Relaxed structures: amorphous SiO2/HfO2 with an oxide layer of 75% Nd and 25% Hg

Each slab has the added oxide between SiO2 below and HfO2 above. Learned potentials melted, quenched and relaxed it. DFT then relaxed only its middle, for up to 12 steps.

A slab (Hf24Hg2Nd6O107Si24), relaxed in r2SCAN:
163
Lattice="10.5 0 0 0 10.5 0 0 0 29" pbc="T T F"
O 4.412 6.795 5.056
O 7.144 5.593 5.157
O 6.762 8.245 5.195
O 9.366 8.758 5.204
O 7.743 0.365 5.39
O 1.712 7.989 5.386
O 9.973 4.476 5.638
O 1.966 5.513 5.592
Si 6.051 6.814 5.571
Si 2.872 6.86 5.777
Si 7.913 9.271 5.785
O 7.751 3.126 5.935
Si 8.308 4.665 5.961
Si 0.274 8.526 6.024
O 5.55 1.588 6.066
Si 7.18 1.645 6.265
Si 0.908 4.649 6.498
O 0.64 10.018 6.515
O 3.124 0.401 6.616
O 1.903 3.441 7.021
Si 4.538 0.977 7.184
O 5.881 6.712 7.183
O 10.245 7.582 7.224
O 8.402 5.485 7.358
O 3.268 7.054 7.354
O 7.734 9.245 7.433
Si 1.796 0.036 7.486
O 4.245 4.676 7.559
O 7.498 1.3 7.843
O 0.429 5.288 7.93
Si 4.544 6.226 7.941
Si 3.195 3.532 8.033
Si 9.655 6.299 8.009
O 5.365 10.351 8.034
O 4.045 2.17 8.141
O 1.057 1.199 8.381
Si 6.973 10.341 8.392
O 2.264 9.379 8.532
O 2.83 3.947 9.539
O 9.226 6.474 9.547
O 4.605 6.657 9.475
Si 0.561 1.346 9.92
O 7.246 9.855 9.883
Si 1.791 9.176 10.077
O 9.518 0.944 10.235
O 0.386 8.491 10.22
O 6.832 6.049 10.543
O 0.761 2.818 10.592
O 1.487 0.245 10.738
O 4.881 0.288 10.784
Si 5.448 6.795 10.841
Si 8.423 6.101 10.925
Si 2.176 3.576 10.956
Hg 8.464 2.643 11.103
O 2.907 8.557 11.089
Si 6.152 9.896 11.139
O 5.763 8.312 11.35
Hg 5.298 2.339 11.358
O 8.785 4.635 11.578
O 3.022 2.527 11.826
O 2.099 4.929 11.824
Nd 9.578 9.423 11.793
O 4.62 5.915 11.927
O 8.636 7.278 12.027
O 7.178 0.288 12.162
Si 2.702 8.505 12.713
Si 3.269 5.56 12.768
O 1.224 9.112 13.071
Nd 2.004 0.908 13.191
O 10.201 0.999 13.286
O 2.688 7.001 13.276
O 5.49 1.855 13.434
O 3.663 9.491 13.554
Si 6.448 0.506 13.845
O 6.317 9.384 13.831
O 3.623 4.729 14.1
O 9.275 9.279 14.176
Nd 7.901 7.386 14.419
Si 9.371 0.368 14.594
O 7.842 1.031 14.602
O 5.626 7.13 14.791
O 10.155 6.706 15.066
Hf 5.024 8.986 15.413
O 5.529 0.506 15.483
Nd 4.314 2.546 15.54
O 2.337 0.715 15.583
Nd 1.136 8.364 15.583
Hf 4.308 5.916 15.725
O 0.343 4.171 15.932
O 5.676 4.353 15.856
O 3.37 7.855 15.891
O 9.795 0.51 16.129
O 8.254 5.363 16.144
Si 9.894 5.438 16.074
O 7.259 8.644 16.311
O 2.89 5.226 16.882
Nd 7.366 0.691 17.07
Hf 1.631 0.867 17.451
O 5.605 2.386 17.524
O 2.916 2.591 17.536
O 0.066 6.015 17.537
Hf 6.745 4.309 17.591
O 5.371 6.182 17.602
O 5.292 9.2 17.575
O 0.87 9.452 17.617
O 0.401 2.388 17.797
Hf 1.421 4.194 17.808
O 8.135 2.923 17.989
Hf 6.811 7.647 18.017
O 7.699 5.778 18.703
O 8.64 8.103 18.711
O 3.126 0.458 18.792
O 8.634 0.442 18.944
Hf 4.362 2.32 19.116
Hf 9.557 2.267 19.231
O 3.197 7.684 19.203
Hf 10.068 9.464 19.183
Hf 4.074 5.927 19.274
Hf 9.566 6.202 19.268
Hf 4.248 9.364 19.267
O 2.769 4.475 19.401
O 5.522 4.161 19.481
O 0.003 4.274 19.548
O 0.523 0.743 19.723
O 5.51 0.736 19.725
O 0.384 7.679 19.792
O 5.77 7.81 19.756
O 9.709 2.48 21.334
O 9.707 5.979 21.334
O 9.707 9.479 21.334
O 4.455 2.481 21.358
O 4.454 5.98 21.357
O 4.454 9.48 21.358
O 1.737 2.473 21.543
O 6.982 2.482 21.541
O 1.736 5.975 21.54
O 6.981 5.98 21.542
O 1.736 9.476 21.543
O 6.979 9.481 21.544
Hf 0.622 0.725 21.822
Hf 5.866 0.731 21.839
Hf 0.622 4.224 21.819
Hf 5.866 4.23 21.84
Hf 0.621 7.725 21.819
Hf 5.866 7.729 21.839
Hf 3.202 2.474 22.941
Hf 8.459 2.479 22.921
Hf 3.201 5.974 22.939
Hf 8.459 5.978 22.921
Hf 3.202 9.474 22.941
Hf 8.458 9.479 22.921
O 4.497 0.728 23.313
O 9.749 0.729 23.289
O 4.497 4.228 23.315
O 9.752 4.226 23.29
O 4.497 7.726 23.314
O 9.751 7.73 23.288
O 2.054 0.724 23.362
O 7.311 0.732 23.356
O 2.054 4.224 23.357
O 7.312 4.231 23.357
O 2.054 7.724 23.357
O 7.312 7.729 23.356

A slab (Hf24Hg2Nd6O107Si24), relaxed in r2SCAN:
163
Lattice="10.5 0 0 0 10.5 0 0 0 29" pbc="T T F"
O 4.008 6.889 5.063
O 0.987 2.714 5.201
O 1.86 5.415 5.189
O 1.375 8.033 5.247
O 0.278 0.039 5.393
O 5.607 4.732 5.433
O 6.736 7.254 5.448
O 9.162 8.438 5.601
Si 2.464 6.873 5.659
O 5.872 1.86 5.784
Si 0.933 4.253 5.822
Si 5.41 6.345 5.757
O 9.908 4.815 5.928
Si 0.179 8.973 5.9
O 6.916 9.828 6.046
Si 1.073 1.298 6.052
Si 7.649 8.38 6.238
O 2.594 0.757 6.274
Si 6.163 3.413 6.25
O 7.766 3.491 6.269
Si 6.219 0.589 6.781
Si 8.824 4.387 7.068
O 2.664 7.051 7.279
O 1.383 4.031 7.352
O 5.21 6.527 7.355
O 4.829 0.07 7.477
O 0.377 8.959 7.498
O 0.527 1.597 7.582
Si 3.307 0.58 7.729
O 8.032 5.595 7.748
O 5.564 3.476 7.751
O 7.77 8.082 7.849
O 7.292 1.156 7.893
Si 3.836 6.4 8.206
Si 0.557 3.048 8.331
O 9.531 3.603 8.309
O 3.46 4.846 8.329
O 3.392 2.081 8.351
Si 4.21 3.451 8.615
O 2.446 10.055 8.691
Si 7.916 6.821 8.825
Si 1.012 9.375 8.92
O 6.128 9.335 9.064
Si 6.947 0.235 9.356
O 4.121 7.35 9.52
O 1.283 3.017 9.769
O 6.614 6.858 9.81
O 9.133 7.146 9.816
O 1.101 8.038 9.837
O 0.275 10.489 9.804
O 0.539 5.458 9.87
Si 5.557 8.085 9.914
O 8.299 10.29 10.094
O 4.612 3.531 10.175
Si 0.086 6.903 10.445
O 5.972 0.809 10.57
Si 1.248 4.303 10.738
Si 9.603 0.417 10.823
O 9.412 2.02 10.807
O 2.65 4.918 11.255
O 5.294 8.783 11.385
O 8.295 4.436 11.478
Si 4.1 4.199 11.558
Si 9.248 3.23 11.87
Si 5.702 10.331 11.896
O 0.328 3.884 12.048
O 0.188 6.924 12.047
O 5.163 5.174 12.232
O 9.959 10.393 12.311
Hg 1.285 9.365 12.365
O 3.644 2.954 12.488
Hg 3.139 7.625 12.59
O 4.402 0.409 12.755
O 6.92 10.33 12.904
O 8.757 2.674 13.303
Nd 7.022 4.509 13.402
Si 4.304 1.903 13.487
Nd 0.627 5.537 13.776
O 5.8 2.39 13.868
O 2.99 5.754 13.888
Nd 7.702 1.044 14.541
O 9.016 5.438 14.555
O 3.323 1.666 14.75
O 5.757 5.353 15.306
O 4.397 7.828 15.606
O 0.498 3.738 15.661
Hf 3.578 6.06 15.713
Nd 3.777 10.067 15.709
O 7.674 3.079 15.774
O 1.649 6.771 16.046
O 6.041 0.236 16.085
O 3.519 4.054 16.149
Hf 9.066 4.397 16.245
Hf 2.083 2.698 16.334
O 7.113 5.612 16.521
O 1.769 0.604 16.562
Nd 5.795 3.703 17.058
Nd 6.138 7.578 17.345
O 9.749 5.983 17.527
O 9.914 1.672 17.73
O 4.352 1.777 17.702
O 4.654 5.847 17.747
Hf 0.82 7.2 17.785
O 9.952 8.942 17.808
O 4.51 9.358 17.859
Hf 5.89 0.439 18.081
Hf 0.64 0.107 18.157
O 1.95 8.81 18.231
O 1.991 2.951 18.314
O 8.135 4.107 18.303
O 7.195 9.447 18.412
O 7.069 1.885 18.697
O 1.826 5.978 18.96
O 7.58 7.032 19.219
Hf 8.863 2.205 19.296
Hf 3.334 2.084 19.426
Hf 8.907 5.534 19.386
Hf 3.613 5.637 19.43
Hf 8.723 8.792 19.449
Hf 3.404 9.259 19.498
O 2.103 0.42 19.583
O 9.718 0.247 19.893
O 4.426 3.811 19.882
O 4.389 7.431 19.934
O 4.708 0.37 19.951
O 9.889 3.816 20.014
O 10.083 7.301 19.953
O 3.453 2.069 21.606
O 8.703 2.073 21.594
O 3.453 5.569 21.606
O 8.707 5.575 21.591
O 3.449 9.076 21.606
O 8.703 9.083 21.592
O 0.734 2.074 21.797
O 5.981 2.071 21.8
O 0.735 5.571 21.794
O 5.981 5.574 21.792
O 0.732 9.075 21.799
O 5.979 9.074 21.793
Hf 4.864 0.322 22.089
Hf 10.118 0.325 22.079
Hf 4.867 3.822 22.086
Hf 10.12 3.821 22.077
Hf 4.866 7.323 22.087
Hf 10.122 7.323 22.075
Hf 2.204 2.07 23.192
Hf 7.458 2.071 23.182
Hf 2.203 5.568 23.19
Hf 7.457 5.574 23.176
Hf 2.202 9.072 23.192
Hf 7.456 9.074 23.178
O 8.751 3.824 23.547
O 8.754 7.326 23.544
O 1.057 0.323 23.613
O 3.5 0.321 23.567
O 6.31 0.32 23.611
O 8.752 0.325 23.555
O 1.056 3.823 23.613
O 3.501 3.818 23.562
O 6.311 3.826 23.607
O 1.059 7.32 23.608
O 3.501 7.321 23.562
O 6.312 7.324 23.606

A slab (Hf24Hg2Nd6O107Si24), relaxed in r2SCAN:
163
Lattice="10.5 0 0 0 10.5 0 0 0 29" pbc="T T F"
O 7.545 0.778 5.119
O 10.329 0.141 5.235
O 1.851 8.677 5.346
O 4.796 1.503 5.463
O 2.276 0.732 5.612
O 6.737 3.185 5.631
O 2.401 5.958 5.564
Si 8.825 0.057 5.847
O 4.416 7.71 5.848
O 8.548 8.969 5.842
Si 6.364 1.635 5.876
Si 1.202 10.078 5.94
O 6.147 5.694 6.042
Si 2.773 7.508 6
O 2.776 3.269 6.122
Si 3.366 1.736 6.229
Si 2.027 4.667 6.532
O 0.393 4.509 6.579
Si 6.69 4.343 6.743
O 9.346 6.672 6.783
Si 5.548 6.995 6.804
Si 8.456 7.984 7.108
O 8.212 4.478 7.286
O 6.854 7.806 7.316
O 8.913 0.657 7.379
Si 9.656 5.201 7.394
O 6.475 1.238 7.458
O 0.888 9.844 7.53
O 2.497 7.604 7.599
O 3.584 1.217 7.745
O 5.593 3.934 7.885
O 2.55 5.073 8.02
O 4.798 6.534 8.164
Si 7.773 1.135 8.441
O 9.142 8.653 8.412
Si 3.217 6.475 8.51
Si 0.05 9.358 8.833
O 10.115 5.268 8.941
O 7.775 2.642 9.084
Si 6.256 3.249 9.225
Si 3.782 1.631 9.375
O 7.513 0.085 9.617
O 5.345 1.993 9.642
O 0.897 8.262 9.633
O 10.317 0.152 9.792
O 2.854 6.585 10.049
O 3.119 2.941 10.162
O 6.397 4.457 10.281
O 3.364 0.384 10.358
Si 9.636 5.571 10.44
O 8.192 6.466 10.579
Si 1.538 7.27 10.696
Nd 7.325 8.862 11.071
O 8.932 4.311 11.2
O 0.383 6.242 11.182
Si 7.46 5.114 11.302
Si 10.221 0.018 11.435
O 5.195 7.971 11.711
Si 3.484 3.152 11.789
O 9.541 9.114 11.786
Si 2.779 0.362 11.917
O 1.257 10.396 11.924
O 2.201 7.972 11.966
O 5.002 2.969 12.226
O 9.595 1.244 12.32
O 2.834 4.56 12.332
Si 3.785 8.182 12.425
O 2.722 1.875 12.516
Nd 7.044 2.252 12.793
O 6.927 5.091 12.765
O 3.646 9.789 12.8
O 7.011 10.426 12.811
O 3.764 6.888 13.509
O 7.863 8.023 13.515
Si 2.701 5.575 13.61
O 1.203 6.131 13.816
Si 7.49 9.509 14.086
O 9.061 3.203 14.217
Hf 10.09 1.22 14.371
Nd 6.14 6.644 14.358
Nd 0.192 8.219 14.402
O 8.934 10.135 14.649
O 1.146 0.141 14.785
O 3.201 4.824 14.947
O 6.692 1.987 15.036
Hg 10.021 4.994 14.982
O 6.357 9.306 15.196
Hg 3.478 2.889 15.348
O 6.87 4.907 15.688
O 2.064 8.254 15.73
O 3.791 1.03 15.907
Hf 7.899 3.208 15.99
O 9.844 6.78 16.056
O 9.844 1.942 16.225
O 4.991 6.676 16.267
Hf 2.393 10.068 16.389
Nd 5.941 0.325 16.89
Nd 2.89 6.208 17.184
O 0.673 4.844 17.534
O 4.062 9.545 17.458
O 7.638 1.917 17.588
O 4.465 4.285 17.559
O 8.11 9.865 17.579
O 0.773 10.272 17.62
Hf 6.03 5.696 17.666
O 7.999 4.428 17.798
Hf 9.465 0.851 17.916
Hf 9.448 6.007 18.02
O 7.562 7.016 18.172
O 2.409 2.429 18.726
O 2.239 7.769 18.686
O 4.723 6.867 18.755
O 9.859 7.692 19.007
O 5.751 2.131 19.242
O 9.657 2.384 19.18
Hf 0.884 3.671 19.212
Hf 7.953 8.726 19.176
Hf 7.507 3.152 19.33
Hf 4.11 3.329 19.26
Hf 4.16 8.67 19.253
Hf 0.899 9.034 19.299
O 6.075 9.544 19.501
O 6.147 4.689 19.674
O 2.567 4.797 19.741
O 9.533 10.141 19.722
O 9.712 4.975 19.759
O 2.606 10.028 19.826
O 0.825 3.612 21.38
O 4.326 3.612 21.378
O 7.829 3.614 21.376
O 0.818 8.863 21.373
O 4.327 8.862 21.373
O 7.838 8.864 21.373
O 0.826 0.891 21.567
O 4.327 0.887 21.569
O 7.829 0.89 21.564
O 0.824 6.138 21.569
O 4.325 6.137 21.57
O 7.826 6.14 21.565
Hf 2.573 5.023 21.863
Hf 6.076 5.024 21.86
Hf 9.574 5.021 21.86
Hf 2.574 10.276 21.856
Hf 6.079 10.275 21.854
Hf 9.577 10.271 21.858
Hf 0.825 2.357 22.962
Hf 4.327 2.359 22.959
Hf 7.829 2.357 22.958
Hf 0.823 7.61 22.957
Hf 4.326 7.609 22.956
Hf 7.828 7.609 22.956
O 9.572 3.649 23.334
O 2.576 3.652 23.335
O 6.078 3.651 23.331
O 2.572 8.903 23.324
O 6.079 8.902 23.324
O 9.577 8.901 23.336
O 2.576 1.21 23.384
O 6.077 1.21 23.383
O 9.576 1.206 23.385
O 2.574 6.463 23.385
O 6.076 6.462 23.383
O 9.573 6.458 23.385

A slab (Hf24Hg2Nd6O107Si24), relaxed in r2SCAN:
163
Lattice="10.5 0 0 0 10.5 0 0 0 29" pbc="T T F"
O 3.939 5.173 5.234
O 6.318 6.711 5.211
O 8.316 8.392 5.39
O 9.181 1.003 5.531
O 1.421 1.264 5.465
O 1.202 4.577 5.529
O 3.978 0.631 5.666
O 8.992 4.563 5.728
O 10.44 6.802 5.737
O 5.67 9.144 5.698
O 0.269 9.429 5.666
O 6.534 1.057 5.89
Si 5.37 5.598 5.903
Si 0.126 0.5 6.048
Si 6.825 8.054 5.972
O 6.305 4.277 6.059
Si 2.709 4.539 6.122
Si 9.786 8.22 6.096
Si 10.389 5.257 6.21
Si 5.329 0.082 6.34
Si 2.78 1.459 6.334
O 3.137 3.019 6.419
Si 7.97 1.132 6.613
Si 7.769 4.099 6.718
O 8.038 2.604 7.248
O 4.993 6.322 7.303
O 2.613 5.385 7.506
O 7.034 8.044 7.601
O 0.086 0.824 7.661
O 9.595 8.329 7.711
O 8.042 10.459 7.724
O 2.591 0.856 7.835
O 10.423 5.112 7.845
O 5.168 0.045 7.963
O 7.86 4.992 8.067
Si 3.793 6.082 8.347
Si 8.206 8.943 8.29
Si 1.27 0.757 8.762
Si 9.235 4.966 8.937
O 3.309 7.508 9.067
O 4.26 4.946 9.43
O 1.533 9.708 9.405
Si 4.95 0.606 9.456
O 4.446 2.165 9.525
O 9.295 3.608 9.781
O 9.127 6.309 9.836
O 8.128 9.162 9.886
O 1.241 1.745 9.981
Si 2.824 8.841 9.999
O 4.013 9.976 10.14
O 6.375 0.656 10.219
Si 4.225 3.584 10.313
O 8.988 1.122 10.531
Si 7.773 0.04 10.692
O 2.749 3.479 10.991
Si 9.216 2.651 11.066
Si 1.615 2.397 11.42
O 5.445 3.761 11.386
Si 8.962 6.261 11.449
O 2.503 8.348 11.533
O 7.458 5.553 11.771
O 0.095 2.753 11.913
O 10.129 5.265 11.894
O 7.949 2.973 12.059
Si 6.781 4.125 12.22
O 8.918 7.593 12.316
O 7.755 10.236 12.263
O 2.062 1.393 12.639
Hg 3.651 7.728 13.085
Nd 10.091 9.303 13.405
O 2.494 3.767 13.576
Hg 0.823 5.346 13.553
O 6.426 4.292 13.791
Si 7.026 10.146 13.763
O 6.478 8.663 13.955
Si 2.282 2.255 14.064
O 6.119 0.895 14.183
Nd 7.588 6.609 14.267
O 4.615 6.704 14.554
O 8.444 10.416 14.639
O 3.726 1.998 14.721
O 9.244 4.31 14.805
O 9.329 7.889 14.932
Nd 7.868 2.428 15.09
Nd 4.304 4.352 15.106
O 1.081 9.453 15.146
O 1.054 2.047 15.152
O 4.166 9.602 15.433
O 1.646 5.259 15.472
Hf 4.82 0.895 16.048
O 5.965 2.779 16.226
Hf 0.061 4.003 16.242
O 6.893 7.451 16.301
Hf 4.962 8.06 16.271
Nd 1.067 7.345 16.391
Hf 8.329 9.063 16.506
Hf 1.077 0.319 16.638
O 6.528 10.243 16.706
O 2.954 1.059 16.995
O 9.235 2.718 16.985
O 9.63 0.175 17.105
O 3.296 7.17 17.23
O 9.901 5.485 17.303
O 4.567 4.774 17.357
O 9.734 7.993 17.375
O 1.418 9.291 18.047
O 4.967 1.338 18.234
O 1.535 4.319 18.212
O 4.855 8.901 18.181
O 1.03 1.588 18.442
Nd 6.071 3.278 18.579
O 7.879 9.04 18.576
Hf 3.209 5.328 18.651
Hf 6.351 10.233 18.746
O 7.459 1.434 18.829
Hf 9.497 1.689 18.792
Hf 2.989 1.622 18.978
O 1.37 6.916 19.037
Hf 3.067 8.459 19.049
Hf 10.458 5.297 19.223
Hf 10.03 8.615 19.195
O 3.837 3.45 19.603
O 9.382 3.552 19.66
O 3.936 6.809 19.792
O 9.292 6.854 19.801
O 3.408 10.37 19.789
O 9.584 10.446 19.833
O 0.164 1.658 21.391
O 5.414 1.659 21.393
O 0.164 5.168 21.389
O 5.415 5.164 21.393
O 0.166 8.665 21.39
O 5.415 8.665 21.393
O 2.887 1.668 21.587
O 8.136 1.669 21.587
O 2.887 5.168 21.587
O 8.136 5.168 21.585
O 2.887 8.667 21.586
O 8.138 8.666 21.586
Hf 4.001 3.418 21.879
Hf 9.25 3.419 21.876
Hf 4.002 6.919 21.876
Hf 9.252 6.918 21.874
Hf 4.003 10.418 21.876
Hf 9.253 10.418 21.874
Hf 1.416 1.665 22.975
Hf 6.667 1.665 22.977
Hf 1.416 5.167 22.975
Hf 6.667 5.167 22.977
Hf 1.416 8.666 22.975
Hf 6.668 8.666 22.976
O 0.124 3.419 23.345
O 0.123 6.919 23.347
O 5.374 6.921 23.349
O 0.123 10.417 23.347
O 5.374 10.418 23.349
O 2.564 3.417 23.403
O 5.374 3.417 23.351
O 7.815 3.418 23.403
O 2.564 6.917 23.401
O 7.816 6.915 23.401
O 2.564 10.417 23.4
O 7.815 10.416 23.399

A slab (Hf24Hg2Nd6O107Si24), relaxed in r2SCAN:
163
Lattice="10.5 0 0 0 10.5 0 0 0 29" pbc="T T F"
O 1.109 0.936 5.131
O 3.78 10.468 5.052
O 9.047 0.356 5.341
O 6.567 9.819 5.311
O 8.426 7.992 5.469
Si 2.573 0.771 5.811
Si 8.095 9.594 5.843
Si 10.237 1.318 5.966
O 10.096 2.97 5.976
O 6.473 6.124 5.968
Si 5.128 10.182 5.976
O 3.135 2.263 6.15
O 8.878 5.301 6.215
Si 7.968 6.648 6.325
O 5.051 3.951 6.495
O 5.435 1.147 6.658
Si 4.541 2.48 6.946
Si 9.962 4.317 6.938
O 4.681 8.892 6.861
Si 5.628 5.337 7.118
O 0.673 5.413 7.217
O 2.347 10.496 7.247
O 10.433 0.871 7.52
O 8.275 9.634 7.456
O 2.32 7.533 7.636
O 4.578 6.407 7.726
O 7.896 7.128 7.894
Si 3.906 7.888 7.875
Si 0.96 6.769 8.111
O 10.276 7.886 8.099
O 6.603 4.826 8.317
Si 1.273 0.52 8.351
O 9.624 3.639 8.385
Si 8.754 8.41 8.408
O 4.354 2.448 8.553
O 1.844 1.936 8.895
O 4.178 8.581 9.326
Si 3.129 2.573 9.644
O 1.167 6.206 9.582
O 0.824 10.235 9.711
Si 9.459 3.22 9.918
Si 6.78 4.608 9.939
O 2.676 4.102 9.951
O 8.552 8.686 9.951
O 9.546 1.627 10.137
O 7.913 3.485 10.282
Si 1.428 4.939 10.525
O 5.489 4.008 10.678
O 0.084 4.065 10.743
O 7.297 5.954 10.694
Si 0.025 0.592 10.906
Hg 6.195 1.839 10.877
Si 4.349 8.607 10.946
O 3.417 1.796 11.041
O 5.453 7.532 11.36
Si 9.239 8.522 11.409
O 0.14 7.73 11.476
O 2.839 8.251 11.476
O 5.055 10.024 11.491
O 0.968 1.528 11.758
O 9.62 10.063 11.798
O 1.85 5.735 11.892
Si 6.765 6.81 11.992
Si 1.61 7.378 12.114
O 8.068 7.84 12.334
Si 2.435 1.721 12.465
O 2.634 3.198 13.106
Nd 5.123 3.917 13.068
O 5.237 1.493 13.17
Si 5.389 10.313 13.166
O 6.219 5.992 13.253
O 2.53 0.476 13.443
O 7.614 3.158 13.556
O 1.607 7.475 13.689
O 6.908 10.18 13.664
O 4.429 9.35 13.94
O 9.466 5.279 14.053
Nd 1.208 4.866 14.299
O 10.264 2.917 14.414
Si 8.867 3.83 14.402
Hf 2.502 9.194 14.679
Nd 8.656 9.075 14.819
O 0.389 9.631 14.791
O 5.27 4.038 15.208
Nd 6.666 2.006 15.421
O 3.523 7.544 15.566
Nd 5.605 6.276 15.784
Nd 0.379 1.218 15.852
O 8.237 3.695 15.932
O 8.488 0.539 16.003
O 7.689 7.433 15.976
O 2.108 4.48 16.247
O 2.425 10.404 16.239
Hg 2.73 7.401 17.43
O 1.802 2.083 17.715
O 4.384 2.128 17.668
O 7.066 2.116 17.744
O 4.314 5.462 17.692
O 6.941 5.578 17.685
O 9.63 9.101 17.73
O 9.658 2.1 17.832
Hf 3.065 3.815 17.817
O 9.523 5.642 17.826
O 7.088 9.2 17.852
O 4.348 9.339 17.85
Hf 3.185 0.452 18.037
Hf 8.223 3.932 18.036
Hf 8.154 7.365 17.965
Hf 8.216 0.358 18.146
O 1.374 7.351 18.981
O 1.517 0.127 19.195
O 1.536 4.103 19.177
Hf 0.466 2.167 19.297
Hf 5.519 5.654 19.34
Hf 5.606 9.076 19.35
Hf 5.654 2.17 19.362
Hf 0.258 5.667 19.376
O 6.779 7.328 19.44
Hf 0.263 9.059 19.369
O 6.801 3.897 19.531
O 6.758 0.431 19.603
O 9.527 0.354 19.782
O 4.223 0.514 19.839
O 4.229 3.832 19.765
O 9.539 3.848 19.754
O 9.461 7.388 19.817
O 4.322 7.366 19.859
O 0.147 2.132 21.459
O 5.4 2.133 21.465
O 0.15 5.629 21.458
O 5.399 5.634 21.466
O 0.149 9.13 21.459
O 5.402 9.13 21.464
O 2.874 2.135 21.661
O 8.12 2.134 21.653
O 2.872 5.636 21.66
O 8.122 5.636 21.652
O 2.872 9.137 21.661
O 8.124 9.134 21.654
Hf 9.237 0.385 21.941
Hf 9.236 3.884 21.939
Hf 9.238 7.385 21.94
Hf 3.988 0.385 21.953
Hf 3.988 3.887 21.95
Hf 3.986 7.387 21.952
Hf 1.401 2.134 23.046
Hf 6.654 2.132 23.047
Hf 1.4 5.632 23.046
Hf 6.655 5.635 23.047
Hf 1.399 9.133 23.047
Hf 6.656 9.131 23.047
O 0.108 0.384 23.415
O 5.362 0.383 23.422
O 0.107 3.885 23.414
O 5.361 3.887 23.422
O 0.106 7.384 23.415
O 5.36 7.389 23.422
O 2.548 0.385 23.477
O 7.803 0.383 23.469
O 2.549 3.885 23.474
O 7.801 3.885 23.466
O 2.546 7.385 23.475
O 7.803 7.383 23.47

A slab (Hf24Hg2Nd6O107Si24), relaxed in r2SCAN:
163
Lattice="10.5 0 0 0 10.5 0 0 0 29" pbc="T T F"
O 2.121 7.28 5.039
O 0.8 4.905 5.055
O 3.674 9.359 5.344
O 4.831 1.484 5.449
O 0.813 2.128 5.4
O 10.127 7.461 5.41
O 3.021 3.514 5.516
Si 0.868 6.426 5.623
O 6.137 9.443 5.679
Si 1.425 3.586 5.803
O 0.05 10.174 5.813
Si 4.831 10.38 5.923
Si 3.241 7.932 6.011
Si 4.372 2.923 6.204
O 5.405 4.219 6.189
O 4.287 6.705 6.195
O 6.742 6.724 6.432
Si 9.913 8.779 6.364
Si 0.687 0.964 6.55
O 8.355 8.876 6.593
Si 6.857 8.357 6.675
Si 5.452 5.758 6.802
O 1.055 6.288 7.241
O 2.126 0.716 7.293
O 1.073 3.748 7.379
O 2.691 8.242 7.528
O 4.603 10.493 7.515
O 4.023 2.496 7.747
O 10.264 1.556 7.774
O 0.096 8.623 7.826
Si 3.498 0.993 8.145
Si 1.317 7.613 8.131
O 6.269 8.581 8.161
O 5.309 5.519 8.409
Si 0.381 2.865 8.533
O 1.466 2.227 9.522
O 9.747 3.527 9.496
O 3.447 0.727 9.747
O 1.563 7.232 9.685
Si 6.48 8.777 9.721
Si 5.556 6.086 9.918
O 7.982 8.279 10.089
O 5.356 7.706 10.263
O 6.428 10.311 10.253
O 7.144 5.882 10.36
O 9.813 6.407 10.527
Si 2.271 1.414 10.65
O 8.214 1.849 10.848
O 4.54 5.204 10.796
Si 8.33 6.89 10.861
Si 9.243 3.127 11.007
Si 0.883 6.457 10.961
O 1.348 4.896 11.152
Si 7.199 0.705 11.377
O 1.5 0.261 11.526
O 2.72 2.608 11.646
O 0.105 2.648 11.89
O 8.605 4.255 11.927
Si 1.5 3.591 12.114
O 8.265 10.199 12.182
O 6.035 1.333 12.315
O 1.249 7.217 12.337
Hg 2.72 9.233 12.254
O 8.376 7.369 12.45
Hg 5.391 5.042 12.557
O 6.311 8.748 13.017
Si 7.913 8.814 13.069
Nd 10.233 0.494 13.716
O 1.702 3.913 13.657
O 3.898 8.004 13.723
Si 5.408 1.431 13.842
O 4.242 2.508 14.083
Nd 8.704 4.448 14.152
O 6.465 4.962 14.191
Si 5.187 8.874 14.197
O 4.809 10.453 14.239
O 8.637 9.24 14.43
Nd 1.794 7.016 14.608
O 9.593 2.386 14.742
O 1.577 9.498 14.719
O 6.712 1.764 14.759
O 3.349 5.367 15.135
O 10.164 6.01 15.122
Hf 2.872 3.418 15.331
O 5.835 8.263 15.538
O 1.992 1.447 15.893
Nd 5.39 5.93 15.928
O 10.394 0.194 16.142
Si 1.526 10.37 16.112
O 1.011 3.784 16.219
Hf 6.609 2.531 16.614
O 7.267 4.556 16.583
Nd 7.585 9.803 16.636
Hf 10.309 2.203 16.705
O 4.728 3.554 16.691
Hf 0.075 5.444 16.951
O 5.745 0.746 17.15
O 8.358 1.639 17.184
O 1.743 6.446 17.205
O 2.106 9.695 17.454
O 9.393 3.985 17.808
O 9.345 6.661 18.026
O 2.696 4.126 18.185
O 8.981 9.387 18.214
O 5.727 5.904 18.34
Hf 7.816 5.426 18.442
O 5.931 9.092 18.531
O 0.467 1.988 18.721
O 6.357 2.624 18.727
Hf 4.737 3.849 18.76
Hf 5.489 0.597 19.144
Hf 2.242 6.025 19.157
O 3.55 7.561 19.334
O 3.85 2.155 19.423
Hf 2.156 9.176 19.404
O 0.904 7.504 19.532
Hf 9.456 8.185 19.548
Nd 8.625 2.232 19.626
Hf 1.928 2.942 19.598
Hf 5.608 7.628 19.691
O 7.582 7.191 19.766
O 0.836 4.701 19.936
O 7.28 0.371 20.032
O 3.887 10.11 20.027
O 7.62 4.441 20.054
O 3.869 5.052 20.106
O 0.426 9.936 20.077
O 2.188 3.488 21.638
O 5.685 3.489 21.64
O 9.187 3.484 21.642
O 2.187 8.736 21.654
O 5.686 8.737 21.654
O 9.186 8.733 21.652
O 2.188 0.762 21.841
O 5.69 0.762 21.843
O 9.188 0.756 21.846
O 2.187 6.014 21.839
O 5.692 6.014 21.844
O 9.189 6.012 21.84
Hf 0.438 4.899 22.124
Hf 3.938 4.902 22.124
Hf 7.44 4.9 22.127
Hf 0.439 10.147 22.137
Hf 3.938 10.149 22.137
Hf 7.437 10.147 22.139
Hf 2.189 2.238 23.223
Hf 5.689 2.237 23.224
Hf 9.189 2.233 23.226
Hf 2.188 7.481 23.233
Hf 5.69 7.483 23.235
Hf 9.19 7.48 23.233
O 0.441 3.528 23.595
O 3.934 3.53 23.595
O 7.434 3.526 23.597
O 0.438 8.775 23.609
O 3.937 8.775 23.609
O 7.434 8.774 23.611
O 0.439 1.089 23.656
O 3.939 1.091 23.654
O 7.438 1.088 23.659
O 0.438 6.334 23.655
O 3.938 6.335 23.653
O 7.444 6.333 23.657
